Relaxed surfaces of Hf3B4Bi (P-6m2)

Miller indices refer to the conventional cell with roughly a = 3.2 Å, c = 11.7 Å. A slab's termination, or an adsorbate's site, needn't be the most stable one. Unless it was free, the lattice is the bulk crystal's, which may come from another functional.

A (21-33) slab (44 B, 11 Bi and 33 Hf atoms), relaxed in r2SCAN with the first 35 atoms held:
88
Lattice="8.5149 0 0 0.6082 12.0948 0 0 0 26.9388" pbc="T T F"
B 1.216 8.688 11.324
Hf 7.907 10.443 11.436
B 5.474 0.102 11.547
Hf 4.866 6.898 11.567
B 3.041 8.598 11.664
B 1.216 12.015 12.225
Hf 7.299 1.618 12.321
Bi 3.649 4.166 12.283
B 6.69 8.412 12.341
Hf 4.866 10.168 12.453
Hf 1.825 6.623 12.584
B 3.041 11.921 12.563
B 8.515 8.323 12.681
B 6.69 11.74 13.242
Hf 4.257 1.343 13.338
Bi 0.608 3.891 13.3
B 3.649 8.137 13.358
Hf 1.825 9.893 13.469
Hf 7.299 6.348 13.601
B 8.515 11.646 13.58
B 5.474 8.048 13.697
Bi 6.082 3.616 14.317
B 3.649 11.465 14.259
Hf 1.216 1.068 14.355
B 0.608 7.862 14.375
Hf 7.299 9.617 14.486
Hf 4.257 6.072 14.618
B 5.474 11.371 14.597
B 2.433 7.772 14.714
Bi 3.041 3.341 15.334
B 0.608 11.19 15.276
Hf 6.69 0.792 15.371
B 6.082 7.587 15.392
Hf 4.257 9.342 15.503
B 2.433 11.096 15.614
Bi 7.569 5.577 7.473
Hf 8.566 8.332 7.53
B 6.873 9.751 7.774
B 1.877 9.502 8.408
Hf 5.517 7.959 8.5
Hf 8.568 11.308 8.454
Bi 4.415 5.134 8.571
B 6.26 0.905 8.652
B 3.601 9.404 8.732
Hf 7.964 2.287 9.167
B 1.223 0.734 9.319
B 7.349 9.301 9.381
Hf 5.476 11.032 9.377
Hf 2.475 7.493 9.543
B 2.961 0.666 9.639
Bi 1.402 4.76 9.695
B 0.641 9.16 9.703
Hf 4.853 2.048 10.093
B 6.726 0.432 10.259
B 4.274 8.982 10.346
Hf 2.461 10.74 10.422
Hf 7.933 7.193 10.516
B 8.528 0.365 10.604
B 6.089 8.87 10.663
Bi 6.695 4.496 10.892
B 3.649 0.195 11.235
Hf 1.803 1.9 11.285
Hf 1.19 5.792 15.641
B 7.897 7.491 15.703
B 3.024 7.309 16.336
B 6.089 10.902 16.274
Hf 3.675 0.521 16.421
Hf 1.195 9.046 16.518
B 7.912 10.81 16.591
B 4.826 7.247 16.683
Hf 6.692 5.627 16.839
Bi 8.527 3.048 16.923
B 3.031 10.614 17.223
B 8.587 7.044 17.299
Hf 0.657 0.22 17.373
B 1.816 6.913 17.616
Hf 6.698 8.742 17.57
B 4.825 10.497 17.563
Hf 3.616 5.362 17.742
Bi 5.555 2.585 18.081
B 8.61 10.416 18.205
B 5.287 6.798 18.286
Hf 3.597 8.476 18.481
B 1.818 10.279 18.523
Hf 6.691 11.754 18.483
Bi 2.453 2.276 19.082
B 5.311 10.055 19.18
Hf 3.575 11.485 19.379

A (21-33) slab (44 B, 11 Bi and 33 Hf atoms), relaxed in r2SCAN with the first 31 atoms held:
88
Lattice="8.5149 0 0 0.6082 12.0948 0 0 0 25.6241" pbc="T T F"
B 3.041 0.652 10.889
Hf 2.433 7.449 10.91
B 0.608 9.149 11.006
B 6.69 0.471 11.567
Bi 1.216 4.717 11.625
Hf 4.866 2.169 11.663
B 4.257 8.963 11.683
Hf 2.433 10.719 11.795
B 8.515 0.377 11.906
Hf 7.907 7.173 11.927
B 6.082 8.873 12.023
B 3.649 0.196 12.584
Bi 6.69 4.442 12.642
Hf 1.825 1.893 12.68
B 1.216 8.688 12.7
Hf 7.907 10.443 12.812
B 5.474 0.102 12.923
Hf 4.866 6.898 12.943
B 3.041 8.598 13.04
B 1.216 12.015 13.601
Hf 7.299 1.618 13.697
Bi 3.649 4.166 13.659
B 6.69 8.412 13.717
Hf 4.866 10.168 13.829
B 3.041 11.921 13.939
Hf 1.825 6.623 13.96
B 8.515 8.323 14.057
B 6.69 11.74 14.618
Hf 4.257 1.343 14.714
Bi 0.608 3.891 14.676
B 3.649 8.137 14.734
Bi 4.831 5.915 7.095
Bi 1.544 5.682 7.303
Hf 0.151 2.914 7.502
B 1.93 1.548 7.702
Hf 3.016 8.375 7.943
B 7.998 10.079 7.893
Hf 6.103 11.802 7.874
B 3.642 1.405 7.955
B 1.18 9.94 8.07
Hf 5.49 2.841 8.526
B 7.305 1.299 8.611
B 4.874 9.811 8.71
Hf 3.047 11.5 8.766
B 0.626 1.153 8.92
Hf 8.565 8.041 8.91
B 6.697 9.656 8.942
Bi 7.399 5.307 9.083
B 4.264 0.98 9.583
Hf 2.431 2.692 9.619
B 1.822 9.498 9.708
Hf 8.532 11.283 9.811
B 6.091 0.913 9.894
Hf 5.457 7.759 9.853
B 3.661 9.429 10.026
Bi 4.149 5.094 10.092
B 1.219 0.744 10.569
Hf 7.908 2.458 10.633
B 7.299 9.217 10.69
Hf 5.487 10.98 10.812
Hf 1.821 9.901 14.817
Hf 7.287 6.343 14.942
B 8.528 11.667 14.93
B 5.465 8.036 15.047
B 3.653 11.435 15.588
B 0.607 7.86 15.715
Hf 1.244 1.064 15.778
Hf 7.29 9.586 15.808
B 5.494 11.381 15.912
Hf 4.204 6.055 15.996
B 2.426 7.795 16.041
Bi 5.936 3.547 16.257
Hf 6.735 0.709 16.738
B 6.064 7.596 16.684
B 0.636 11.204 16.683
Hf 4.273 9.338 16.858
B 2.456 11.083 16.923
Hf 1.211 5.853 17.038
B 7.928 7.484 16.977
Bi 2.87 3.174 17.535
B 6.159 10.922 17.561
Hf 3.684 0.298 17.69
B 3.062 7.343 17.673
Hf 1.21 9.04 17.749
B 7.868 10.748 17.742
B 4.798 7.153 17.915
Hf 6.712 5.878 18.078
Bi 8.223 3.05 18.443
